Relaxed structures: P4/nmm SrHCl(001) on P63/mmc Li3P(10-11)

4 cells of SrHCl(001) on 2 of Li3P(10-11), with [100] along [1-210]; the film is strained by +3.3% and +2.5% in the plane and −3.0% along its normal. The learned potential PET-MAD placed the film on the substrate, for up to three pairs of terminations. DFT then relaxed up to 6 Å on each side of the interface, with the rest of the substrate held and the rest of the film rigid, and the same atoms of each slab alone.

The interface (24 Cl, 24 H, 84 Li, 28 P and 24 Sr atoms), relaxed in r2SCAN+rVV10:
184
Lattice="4.221 0 0 0 16.7477 0 0 0 56" pbc="T T F"
Li 0.018 2.062 7.165
Li 2.113 4.608 7.227
Li 2.129 10.436 7.165
Li 0.003 12.982 7.227
Li 0.002 6.975 7.452
Li 2.112 15.349 7.452
P 2.112 8.241 8.066
P 0.001 16.615 8.066
P 0.003 4.347 8.372
P 2.113 12.721 8.372
Li 2.111 0.518 9.051
Li 0.001 8.892 9.051
Li 2.113 6.137 9.214
Li 0.003 14.511 9.214
Li 4.219 2.09 9.706
Li 2.109 10.464 9.706
Li 2.11 3.746 9.969
Li 4.22 12.12 9.969
Li 0 5.373 10.691
Li 2.111 8.255 10.711
Li 2.11 13.747 10.691
Li 0.001 16.629 10.711
P 2.111 1.581 11.259
P 0 9.955 11.259
P 2.11 5.986 11.78
P 0 14.359 11.78
Li 0 2.089 12.322
Li 0 7.668 12.323
Li 2.111 10.463 12.322
Li 2.111 16.042 12.323
Li 2.111 3.747 12.872
Li 0 12.121 12.872
Li 0 5.417 13.416
Li 2.111 13.79 13.416
Li 2.111 1.496 13.964
Li 2.111 7.074 13.966
Li 0 9.87 13.964
Li 0 15.448 13.966
P 0 3.153 14.514
P 2.111 11.527 14.514
P 0 7.606 15.062
P 2.111 15.98 15.062
Li 0 0.89 15.612
Li 2.111 3.685 15.61
Li 2.111 9.264 15.612
Li 0 12.059 15.61
Li 0 5.343 16.16
Li 2.111 13.717 16.16
Li 2.111 7.013 16.705
Li 0 15.386 16.705
Li 2.111 0.296 17.255
Li 0 3.091 17.253
Li 0 8.67 17.255
Li 2.111 11.465 17.253
P 2.111 4.749 17.803
P 0 13.123 17.803
P 0 0.828 18.351
P 2.111 9.202 18.351
Li 2.111 2.486 18.901
Li 0 5.281 18.899
Li 0 10.86 18.901
Li 2.111 13.655 18.899
Li 2.111 6.939 19.449
Li 0 15.312 19.449
Li 2.111 0.234 19.993
Li 0 8.608 19.993
Li 0 1.892 20.544
Li 2.111 4.687 20.542
Li 2.111 10.266 20.544
Li 0 13.061 20.542
P 0 6.345 21.092
P 2.111 14.719 21.092
P 2.111 2.424 21.64
P 0 10.798 21.64
Li 0 4.082 22.19
Li 2.111 6.877 22.188
Li 2.111 12.455 22.19
Li 0 15.251 22.188
Li 2.111 0.161 22.738
Li 0 8.534 22.738
Li 0 1.83 23.282
Li 2.111 10.204 23.282
Li 2.111 3.488 23.832
Li 0 6.283 23.83
Li 0 11.862 23.832
Li 2.111 14.657 23.83
P 2.142 7.943 24.379
P 4.188 16.317 24.379
P 4.174 4.019 24.93
P 2.157 12.393 24.93
Li 2.069 0.169 25.445
Li 0.04 8.541 25.445
Li 2.042 5.686 25.511
Li 0.069 14.06 25.511
Li 4.109 1.791 26.1
Li 2.219 10.164 26.098
Li 1.969 3.422 26.401
Li 0.139 11.796 26.401
Li 1.999 7.815 26.999
Li 0.111 16.189 26.999
Li 4.07 4.976 27.239
Li 2.261 13.349 27.239
P 1.858 1.222 27.663
P 0.25 9.595 27.661
P 1.925 5.687 28.233
P 0.185 14.061 28.234
Li 4.073 7.172 28.612
Li 2.258 15.546 28.611
Li 3.9 1.293 28.896
Li 1.962 3.374 28.888
Li 2.429 9.669 28.894
Li 0.153 11.747 28.89
Cl 3.543 3.166 30.623
Cl 2.781 11.539 30.618
Cl 3.13 7.913 30.832
Cl 3.202 16.288 30.831
Sr 1.16 5.627 31.433
Sr 0.952 14.003 31.432
Sr 1.196 1.361 31.951
Sr 0.914 9.734 31.952
H 3.223 5.555 32.888
H 3.109 13.929 32.887
H 1.196 3.554 33.01
H 0.913 11.928 33.009
H 1.037 7.6 33.079
H 1.074 15.974 33.079
H 3.26 1.415 33.2
H 3.071 9.789 33.2
Sr 3.251 3.545 34.388
Sr 3.146 7.615 34.383
Sr 3.081 11.918 34.388
Sr 3.185 15.99 34.383
Cl 1.055 1.392 35.395
Cl 1.055 5.579 35.395
Cl 1.055 9.766 35.395
Cl 1.055 13.953 35.395
Cl 3.165 3.486 37.427
Cl 3.165 7.673 37.427
Cl 3.165 11.859 37.427
Cl 3.165 16.046 37.427
Sr 1.055 1.392 38.419
Sr 1.055 5.579 38.419
Sr 1.055 9.766 38.419
Sr 1.055 13.953 38.419
H 3.166 1.392 39.777
H 1.055 3.486 39.777
H 3.166 5.579 39.777
H 1.055 7.673 39.777
H 3.166 9.766 39.777
H 1.055 11.86 39.777
H 3.166 13.953 39.777
H 1.055 16.047 39.777
Sr 3.166 3.486 41.135
Sr 3.166 7.673 41.135
Sr 3.166 11.859 41.135
Sr 3.166 16.046 41.135
Cl 1.055 1.392 42.128
Cl 1.055 5.579 42.128
Cl 1.055 9.766 42.128
Cl 1.055 13.953 42.128
Cl 3.165 3.486 44.16
Cl 3.165 7.673 44.16
Cl 3.165 11.859 44.16
Cl 3.165 16.046 44.16
Sr 1.051 1.395 45.167
Sr 1.051 5.582 45.167
Sr 1.051 9.768 45.167
Sr 1.051 13.955 45.167
H 3.165 1.394 46.505
H 1.051 3.488 46.505
H 3.165 5.581 46.505
H 1.051 7.675 46.505
H 3.165 9.768 46.505
H 1.051 11.862 46.505
H 3.165 13.955 46.505
H 1.051 16.049 46.505
Sr 3.167 3.489 47.854
Sr 3.167 7.676 47.854
Sr 3.167 11.862 47.854
Sr 3.167 16.049 47.854
Cl 1.056 1.398 48.912
Cl 1.056 5.585 48.912
Cl 1.056 9.772 48.912
Cl 1.056 13.958 48.912

The strained slab of P4/nmm SrHCl(001) alone (24 Cl, 24 H and 24 Sr atoms), relaxed in r2SCAN+rVV10:
72
Lattice="4.221 0 0 0 16.7477 0 0 0 32" pbc="T T F"
Cl 3.162 3.499 6.866
Cl 3.163 7.685 6.866
Cl 3.166 11.871 6.864
Cl 3.166 16.059 6.864
Sr 1.058 1.405 7.922
Sr 1.06 5.59 7.927
Sr 1.057 9.779 7.927
Sr 1.055 13.964 7.924
H 3.162 1.403 9.272
H 1.052 3.494 9.27
H 3.161 5.587 9.274
H 1.054 7.679 9.273
H 3.163 9.778 9.277
H 1.055 11.87 9.272
H 3.163 13.966 9.272
H 1.054 16.055 9.271
Sr 3.168 3.494 10.612
Sr 3.166 7.681 10.611
Sr 3.165 11.871 10.613
Sr 3.164 16.057 10.609
Cl 1.053 1.398 11.619
Cl 1.053 5.585 11.619
Cl 1.053 9.772 11.619
Cl 1.053 13.959 11.619
Cl 3.163 3.492 13.651
Cl 3.163 7.679 13.651
Cl 3.163 11.866 13.651
Cl 3.163 16.052 13.651
Sr 1.053 1.398 14.643
Sr 1.053 5.585 14.643
Sr 1.053 9.772 14.643
Sr 1.053 13.959 14.643
H 3.164 1.398 16.001
H 1.053 3.492 16.001
H 3.164 5.585 16.001
H 1.053 7.679 16.001
H 3.164 9.772 16.001
H 1.053 11.866 16.001
H 3.164 13.959 16.001
H 1.053 16.053 16.001
Sr 3.164 3.492 17.359
Sr 3.164 7.678 17.359
Sr 3.164 11.865 17.359
Sr 3.164 16.052 17.359
Cl 1.053 1.398 18.352
Cl 1.053 5.585 18.352
Cl 1.053 9.772 18.352
Cl 1.053 13.959 18.352
Cl 3.163 3.492 20.384
Cl 3.163 7.679 20.384
Cl 3.163 11.866 20.384
Cl 3.163 16.052 20.384
Sr 1.05 1.401 21.391
Sr 1.05 5.588 21.391
Sr 1.05 9.774 21.391
Sr 1.05 13.961 21.391
H 3.163 1.4 22.729
H 1.049 3.494 22.729
H 3.163 5.587 22.729
H 1.049 7.681 22.729
H 3.163 9.774 22.729
H 1.049 11.868 22.729
H 3.163 13.961 22.729
H 1.049 16.055 22.729
Sr 3.166 3.495 24.078
Sr 3.166 7.682 24.078
Sr 3.166 11.868 24.078
Sr 3.166 16.055 24.078
Cl 1.054 1.404 25.136
Cl 1.054 5.591 25.136
Cl 1.054 9.778 25.136
Cl 1.054 13.964 25.136

The interface (24 Cl, 24 H, 84 Li, 28 P and 24 Sr atoms), relaxed in r2SCAN+rVV10:
184
Lattice="4.221 0 0 0 16.7477 0 0 0 56" pbc="T T F"
Li 2.108 0.769 6.961
Li 4.218 9.143 6.961
Li 2.116 4.086 7.54
Li 0.006 12.459 7.54
Li 0 6.599 7.563
Li 2.111 14.973 7.563
P 2.111 8.239 7.998
P 0.001 16.613 7.998
P 0.004 4.418 8.651
P 2.114 12.792 8.651
Li 2.113 6.069 9.274
Li 0.002 14.443 9.274
Li 2.11 0.161 9.372
Li 0.001 2.054 9.418
Li 4.221 8.535 9.372
Li 2.111 10.428 9.418
Li 2.111 3.746 10.246
Li 0 12.12 10.246
Li 0.002 5.407 10.869
Li 2.11 8.325 10.909
Li 2.113 13.781 10.869
Li 0 16.699 10.909
P 2.111 1.513 11.373
P 0.001 9.887 11.373
P 2.112 6.003 11.924
P 0.001 14.377 11.924
Li 0 2.089 12.452
Li 0 7.668 12.454
Li 2.111 10.463 12.452
Li 2.111 16.042 12.454
Li 2.111 3.747 13.002
Li 0 12.121 13.002
Li 0 5.417 13.547
Li 2.111 13.79 13.547
Li 2.111 1.496 14.095
Li 2.111 7.074 14.097
Li 0 9.87 14.095
Li 0 15.448 14.097
P 0 3.153 14.645
P 2.111 11.527 14.645
P 0 7.606 15.193
P 2.111 15.98 15.193
Li 0 0.89 15.743
Li 2.111 3.685 15.741
Li 2.111 9.264 15.743
Li 0 12.059 15.741
Li 0 5.343 16.291
Li 2.111 13.717 16.291
Li 2.111 7.013 16.835
Li 0 15.386 16.835
Li 2.111 0.296 17.386
Li 0 3.091 17.384
Li 0 8.67 17.386
Li 2.111 11.465 17.384
P 2.111 4.749 17.934
P 0 13.123 17.934
P 0 0.828 18.482
P 2.111 9.202 18.482
Li 2.111 2.486 19.032
Li 0 5.281 19.03
Li 0 10.86 19.032
Li 2.111 13.655 19.03
Li 2.111 6.939 19.58
Li 0 15.312 19.58
Li 2.111 0.234 20.124
Li 0 8.608 20.124
Li 0 1.892 20.674
Li 2.111 4.687 20.672
Li 2.111 10.266 20.674
Li 0 13.061 20.672
P 0 6.345 21.223
P 2.111 14.719 21.223
P 2.111 2.424 21.771
P 0 10.798 21.771
Li 0 4.082 22.321
Li 2.111 6.877 22.319
Li 2.111 12.455 22.321
Li 0 15.251 22.319
Li 2.111 0.161 22.869
Li 0 8.534 22.869
Li 0 1.83 23.413
Li 2.111 10.204 23.413
Li 2.111 3.488 23.963
Li 0 6.283 23.961
Li 0 11.862 23.963
Li 2.111 14.657 23.961
P 2.05 7.932 24.51
P 0.061 16.305 24.511
P 0.038 4.072 25.053
P 2.072 12.445 25.051
Li 2.192 5.602 25.465
Li 4.138 13.974 25.463
Li 2.186 0.241 25.554
Li 4.146 8.608 25.555
Li 1.961 10.22 26.246
Li 0.153 1.852 26.258
Li 2.362 3.534 26.924
Li 0.155 5.683 26.894
Li 3.968 11.905 26.926
Li 1.952 14.054 26.891
Li 4.142 16.243 27.143
Li 2.187 7.871 27.151
P 2.356 1.191 27.785
P 3.98 9.56 27.783
P 2.372 5.689 28.364
P 3.954 14.064 28.362
Li 0.336 4.387 28.894
Li 0.104 7.334 28.886
Li 1.768 12.779 28.901
Li 2.012 15.713 28.881
Li 0.324 1.445 28.998
Li 1.792 9.843 28.983
Cl 0.712 3.239 30.864
Cl 1.391 11.613 30.859
Cl 1.057 7.863 31.049
Cl 1.035 16.246 31.039
Sr 2.962 5.582 31.708
Sr 3.357 13.957 31.711
Sr 3.017 1.384 32.076
Sr 3.299 9.754 32.077
H 0.937 5.546 33.132
H 1.161 13.922 33.129
H 2.995 3.538 33.235
H 3.324 11.912 33.234
H 3.146 7.616 33.273
H 3.17 15.991 33.271
H 0.957 1.421 33.366
H 1.138 9.797 33.365
Sr 0.945 3.526 34.607
Sr 1.042 7.632 34.581
Sr 1.151 11.899 34.608
Sr 1.053 16.008 34.583
Cl 3.158 1.393 35.605
Cl 3.158 5.58 35.605
Cl 3.158 9.767 35.605
Cl 3.158 13.954 35.605
Cl 1.048 3.486 37.636
Cl 1.048 7.673 37.636
Cl 1.048 11.86 37.636
Cl 1.048 16.047 37.636
Sr 3.158 1.393 38.629
Sr 3.158 5.58 38.629
Sr 3.158 9.767 38.629
Sr 3.158 13.954 38.629
H 1.048 1.393 39.987
H 3.159 3.487 39.986
H 1.048 5.58 39.987
H 3.159 7.673 39.986
H 1.048 9.767 39.987
H 3.159 11.861 39.986
H 1.048 13.954 39.987
H 3.159 16.047 39.986
Sr 1.048 3.486 41.344
Sr 1.048 7.673 41.344
Sr 1.048 11.86 41.344
Sr 1.048 16.047 41.344
Cl 3.158 1.393 42.337
Cl 3.158 5.58 42.337
Cl 3.158 9.767 42.337
Cl 3.158 13.954 42.337
Cl 1.048 3.486 44.369
Cl 1.048 7.673 44.369
Cl 1.048 11.86 44.369
Cl 1.048 16.047 44.369
Sr 3.155 1.395 45.377
Sr 3.155 5.582 45.377
Sr 3.155 9.769 45.377
Sr 3.155 13.956 45.377
H 1.047 1.395 46.715
H 3.155 3.489 46.714
H 1.047 5.582 46.715
H 3.155 7.676 46.714
H 1.047 9.768 46.715
H 3.155 11.863 46.714
H 1.047 13.955 46.715
H 3.155 16.05 46.714
Sr 1.05 3.489 48.063
Sr 1.05 7.676 48.063
Sr 1.05 11.863 48.063
Sr 1.05 16.05 48.063
Cl 3.159 1.399 49.122
Cl 3.159 5.585 49.122
Cl 3.159 9.772 49.122
Cl 3.159 13.959 49.122

The interface (24 Cl, 24 H, 84 Li, 28 P and 24 Sr atoms), relaxed in r2SCAN+rVV10:
184
Lattice="4.221 0 0 0 16.7477 0 0 0 57.6" pbc="T T F"
Li 2.114 3.726 6.745
Li 0.004 12.1 6.745
P 0.004 4.388 7.839
P 2.115 12.762 7.839
Li 2.113 5.852 8.229
Li 0.003 14.226 8.229
Li 0.001 2.204 8.95
Li 2.111 10.577 8.95
Li 2.113 3.763 9.475
Li 0.002 12.137 9.475
Li 0.002 5.482 9.977
Li 2.113 13.855 9.977
Li 2.111 8.318 10.266
Li 0 16.692 10.266
P 2.112 1.46 10.48
P 0.001 9.834 10.48
P 2.112 5.999 11.087
P 0.001 14.373 11.087
Li 4.22 2.135 11.611
Li 2.11 10.509 11.611
Li 0.001 7.628 11.662
Li 2.111 16.002 11.662
Li 2.111 3.743 12.198
Li 0 12.117 12.198
Li 0 5.41 12.717
Li 2.11 13.784 12.717
Li 2.111 1.496 13.26
Li 2.111 7.074 13.262
Li 0 9.87 13.26
Li 0 15.448 13.262
P 0 3.153 13.811
P 2.111 11.527 13.811
P 0 7.606 14.359
P 2.111 15.98 14.359
Li 0 0.89 14.909
Li 2.111 3.685 14.907
Li 2.111 9.264 14.909
Li 0 12.059 14.907
Li 0 5.343 15.457
Li 2.111 13.717 15.457
Li 2.111 7.013 16.001
Li 0 15.386 16.001
Li 0 3.091 16.549
Li 2.111 11.465 16.549
Li 2.111 0.296 16.551
Li 0 8.67 16.551
P 2.111 4.749 17.099
P 0 13.123 17.099
P 0 0.828 17.647
P 2.111 9.202 17.647
Li 2.111 2.486 18.198
Li 0 5.281 18.196
Li 0 10.86 18.198
Li 2.111 13.655 18.196
Li 2.111 6.939 18.746
Li 0 15.312 18.746
Li 2.111 0.234 19.29
Li 0 8.608 19.29
Li 0 1.892 19.84
Li 2.111 4.687 19.838
Li 2.111 10.266 19.84
Li 0 13.061 19.838
P 0 6.345 20.388
P 2.111 14.719 20.388
P 2.111 2.424 20.936
P 0 10.798 20.936
Li 0 4.082 21.486
Li 2.111 6.877 21.484
Li 2.111 12.455 21.486
Li 0 15.251 21.484
Li 2.111 0.161 22.035
Li 0 8.534 22.035
Li 0 1.83 22.579
Li 2.111 10.204 22.579
Li 2.111 3.488 23.129
Li 0 6.283 23.127
Li 0 11.862 23.129
Li 2.111 14.657 23.127
P 2.111 7.941 23.677
P 0 16.314 23.677
P 0 4.02 24.225
P 2.111 12.393 24.225
Li 2.111 0.099 24.773
Li 2.111 5.677 24.775
Li 0 8.473 24.773
Li 0 14.051 24.775
Li 0.04 1.769 25.409
Li 2.069 10.143 25.408
Li 4.161 11.786 25.85
Li 2.169 3.413 25.851
Li 0.064 5.147 26.364
Li 2.123 7.879 26.389
Li 2.044 13.518 26.365
Li 4.206 16.252 26.389
P 2.232 1.139 26.947
P 4.094 9.513 26.946
P 2.223 5.642 27.595
P 4.104 14.016 27.595
Li 4.205 7.289 27.974
Li 2.123 15.662 27.973
Li 0.199 1.482 28.306
Li 1.903 9.856 28.306
Li 2.276 3.153 28.485
Li 4.048 11.527 28.483
Li 0.255 4.859 28.865
Li 1.845 13.233 28.868
P 0.441 2.963 30.302
P 1.654 11.336 30.303
Li 2.574 1.637 30.65
Li 2.536 4.348 30.714
Li 3.74 10.008 30.65
Li 3.78 12.719 30.716
Cl 2.983 0.638 32.711
Cl 3.32 9.011 32.711
Cl 3.002 5.293 32.758
Cl 3.301 13.667 32.756
Sr 0.863 2.96 33.54
Sr 1.218 11.333 33.541
Sr 1.044 7.159 33.909
Sr 1.036 15.534 33.908
H 3.049 2.962 34.953
H 3.251 11.335 34.953
H 0.952 0.926 35.065
H 0.957 5.012 35.068
H 1.127 9.3 35.066
H 1.123 13.386 35.068
H 3.152 7.162 35.179
H 3.147 15.536 35.178
Sr 3.097 0.916 36.429
Sr 3.099 5.021 36.421
Sr 3.204 9.29 36.429
Sr 3.202 13.396 36.421
Cl 1.04 2.969 37.419
Cl 1.04 7.156 37.419
Cl 1.04 11.343 37.419
Cl 1.04 15.53 37.419
Cl 3.15 0.875 39.45
Cl 3.15 5.062 39.45
Cl 3.15 9.249 39.45
Cl 3.15 13.436 39.45
Sr 1.04 2.969 40.443
Sr 1.04 7.156 40.443
Sr 1.04 11.343 40.443
Sr 1.04 15.53 40.443
H 1.04 0.876 41.8
H 3.15 2.969 41.801
H 1.04 5.062 41.8
H 3.15 7.156 41.801
H 1.04 9.249 41.8
H 3.15 11.343 41.801
H 1.04 13.436 41.8
H 3.15 15.53 41.801
Sr 3.15 0.875 43.158
Sr 3.15 5.062 43.158
Sr 3.15 9.249 43.158
Sr 3.15 13.436 43.158
Cl 1.04 2.969 44.152
Cl 1.04 7.156 44.152
Cl 1.04 11.343 44.152
Cl 1.04 15.53 44.152
Cl 3.15 0.875 46.183
Cl 3.15 5.062 46.183
Cl 3.15 9.249 46.183
Cl 3.15 13.436 46.183
Sr 1.036 2.971 47.191
Sr 1.036 7.158 47.191
Sr 1.036 11.345 47.191
Sr 1.036 15.532 47.191
H 1.036 0.878 48.528
H 3.15 2.97 48.529
H 1.036 5.065 48.528
H 3.15 7.157 48.529
H 1.036 9.252 48.528
H 3.15 11.344 48.529
H 1.036 13.439 48.528
H 3.15 15.531 48.529
Sr 3.152 0.878 49.877
Sr 3.152 5.065 49.877
Sr 3.152 9.252 49.877
Sr 3.152 13.439 49.877
Cl 1.04 2.974 50.936
Cl 1.04 7.161 50.936
Cl 1.04 11.348 50.936
Cl 1.04 15.535 50.936
